Relaxed structures: GaSb/In0.625Al0.1875Ga0.1875As0.6875Sb0.3125 on GaSb(001)

Each layer is strained to the substrate's lattice, and an alloy is one quasirandom cell.

Bulk In0.625Al0.1875Ga0.1875As0.6875Sb0.3125, strained in its (001) plane (3 Al, 11 As, 3 Ga, 10 In and 5 Sb atoms), relaxed in r2SCAN+rVV10:
32
Lattice="8.6394 0 0 0 8.6394 0 0 0 12.033" pbc="T T T"
In 4.319 4.422 0.737
In 8.636 4.293 0.801
In 4.321 8.579 0.785
Al 8.634 0.026 0.856
As 2.069 8.55 2.206
As 6.567 8.553 2.21
As 2.156 4.426 2.311
As 6.479 4.426 2.311
In 2.2 2.125 3.68
In 6.433 2.128 3.68
Ga 2.042 6.537 3.656
Ga 6.595 6.537 3.658
Sb 4.319 6.516 5.031
As 0 6.626 5.13
As 4.318 2.084 5.214
Sb 8.635 2.05 5.371
In 4.32 4.256 6.643
In 0.003 4.497 6.679
In 4.323 0.01 6.822
Al -0.001 8.479 6.849
As 2.081 8.539 8.269
As 6.56 8.536 8.275
Sb 2.173 4.382 8.382
Sb 6.471 4.384 8.38
Al 2.254 6.608 9.786
Ga 6.402 6.592 9.789
In 2.114 2.02 9.89
In 6.526 2.02 9.892
As 4.324 6.549 11.148
Sb 8.637 6.594 11.237
As 4.32 2.139 11.37
As 0 2.027 11.481

A superlattice of the two layers (4 Al, 17 As, 29 Ga, 15 In and 31 Sb atoms), relaxed in r2SCAN:
96
Lattice="8.6394 0 0 0 8.6394 0 0 0 36.3852" pbc="T T T"
Ga 4.319 4.263 0.74
Ga 0 8.504 0.736
Ga 4.319 0.06 0.756
Ga 0 4.465 0.752
Sb 2.161 4.349 2.278
Sb 6.477 4.349 2.277
Sb 2.154 8.619 2.276
Sb 6.484 8.619 2.276
Ga 2.128 2.164 3.78
Ga 6.51 2.164 3.78
Ga 2.187 6.484 3.827
Ga 6.451 6.484 3.826
Sb -0.001 2.162 5.347
Sb 4.319 2.16 5.292
Sb -0.001 6.481 5.327
Sb 4.319 6.483 5.373
Ga 4.32 0.019 6.864
Ga 0 4.327 6.866
Ga 4.32 4.303 6.861
Ga 0 8.634 6.868
Sb 2.162 0.002 8.396
Sb 6.476 0.002 8.396
Sb 2.161 4.318 8.393
Sb 6.478 4.318 8.393
Ga 2.16 2.161 9.922
Ga 6.479 2.161 9.922
Ga 2.165 6.477 9.927
Ga 6.474 6.477 9.927
Sb 0 2.158 11.441
Sb 4.319 2.167 11.452
Sb 0 6.482 11.455
Sb 4.319 6.474 11.466
Ga 0 0.011 12.981
Ga 4.319 0.007 12.977
Ga 0 4.309 12.971
Ga 4.319 4.314 13.004
Sb 2.163 0.018 14.504
Sb 6.476 0.018 14.504
Sb 2.141 4.303 14.518
Sb 6.498 4.304 14.518
Ga 2.132 6.486 16.005
Ga 6.507 6.486 16.005
Ga 2.156 2.154 16.077
Ga 6.483 2.154 16.077
Sb 4.319 6.453 17.461
Sb 0 2.077 17.617
Sb 4.319 2.194 17.605
Sb 0 6.554 17.559
In 0 4.338 19.247
Al 0 8.608 19.233
In 4.319 8.573 19.228
In 4.318 4.402 19.335
As 2.052 8.548 20.636
As 6.587 8.546 20.636
As 2.119 4.426 20.819
As 6.519 4.427 20.818
In 6.466 2.107 22.148
Ga 2.032 6.553 22.13
Ga 6.607 6.552 22.131
In 2.169 2.107 22.152
Sb 4.319 6.523 23.495
As 0.001 6.641 23.616
As 4.319 2.075 23.654
Sb 8.634 2.043 23.873
In 4.322 4.246 25.099
In 0.006 4.506 25.161
In 4.322 0.015 25.291
Al 0 8.477 25.342
As 2.082 8.54 26.746
As 6.558 8.542 26.75
Sb 2.182 4.381 26.86
Sb 6.466 4.385 26.856
Al 2.251 6.614 28.263
Ga 6.402 6.602 28.262
In 2.11 2.015 28.375
In 6.53 2.018 28.377
As 4.323 6.567 29.615
Sb 8.636 6.603 29.726
As 4.319 2.118 29.848
As 0 2.013 29.978
In 4.319 4.424 31.196
In 8.636 4.291 31.314
In 4.321 8.569 31.323
Al 8.634 0.02 31.411
As 2.185 4.43 32.783
As 6.45 4.429 32.785
As 2.076 8.541 32.77
As 6.559 8.545 32.775
In 2.241 2.163 34.183
In 6.395 2.165 34.188
Ga 2.068 6.489 34.189
Ga 6.568 6.49 34.19
As -0.001 6.473 35.633
Sb 4.318 6.492 35.637
Sb 0 2.175 35.807
As 4.317 2.153 35.798
